Cubic MoZn12 from first principles

This crystal was built from CrAl12 (Im-3; itself a constructed crystal) by replacing Al by Zn, then replacing Cr by Mo.

Method
r2SCAN: meta-GGA DFT (our DFT code), gave the structure
HSE06: hybrid DFT (our DFT code), at the r2SCAN geometry
PBEsol: plane-wave DFT (our DFT code), relaxed for itself
PET-OMat-S: machine-learned potential, relaxed for itself

Computing times, on virtual CPUs of a shared AMD EPYC server
Method | k-points | One run
r2SCAN (our DFT code) | 6×6×6 | 39 s on 1 CPU
r2SCAN (VASP) | 6×6×6 | not given
PBEsol (our DFT code) | 6×6×6 | 29 s on 1 CPU
mBEEF (VASP) | 6×6×6 | not given
r2SCAN+rVV10 (our DFT code) | 6×6×6 | 23 s on 1 CPU
HSE06 (our DFT code) | 6×6×6 | 59 s on 8 CPUs
HSE12s (our DFT code) | 6×6×6 | 76 s on 8 CPUs
PET-OMat-S | n/a | under 1 s on 1 CPU
PBEsol+DMFT (w2dynamics) | 8×8×8 | not given
One run is the wall time to compute the 13-atom cell from scratch, at fixed geometry with those k-points, plus any analysis of its bands, orbitals and charges, which differs between methods. DMFT's k-points and times are for primitive cells, which can have fewer atoms, and one run covers its bands and all the iterations of its loop.

HSE06 tends to make a metal's bands too wide and its moments too large, so a GGA is often nearer to measurement. The density of states is a broadened average over interpolated bands, and can be 20% or more from the value at the Fermi level itself.

Properties
Property | r2SCAN | HSE06 | PBEsol | PET-OMat-S
Formation energy (eV/atom) | 0.112 | n/a | 0.106 | 0.087
Volume per atom (Å³) | 15.14 | n/a | 14.89 | 15.84
Bulk modulus (GPa) | n/a | n/a | n/a | 79
Density of states within 0.4 eV of E_F (states/eV per atom) | 0.29 | 0.24 | 0.32 | n/a
Highest phonon at Γ (cm⁻¹) | n/a | n/a | 232 | 215

It has no band gap in r2SCAN, and the states at the Fermi level are mainly Zn p and Mo d. It has none in HSE06 or HSE12s either. Dynamical mean-field theory (PBEsol+DMFT in w2dynamics; U = 3.2 eV and J = 0.53 eV on Mo d) describes the paramagnet at 600 K. Such results depend on U and J. The paramagnet is a Fermi liquid. It has a mass enhancement of 1.1 and no large unscreened d moment.

Stability
At 0 K, PET-OMat-S finds no imaginary vibration at the zone centre. In r2SCAN it is unstable against its elements.

Structure
{"space_group": "Im-3 (No. 204)", "abc_angstrom": [7.329, 7.329, 7.329], "angles": [90, 90, 90], "sites": [["Zn", "24g", 0, 0.3139, 0.1859], ["Mo", "2a", 0, 0, 0]]}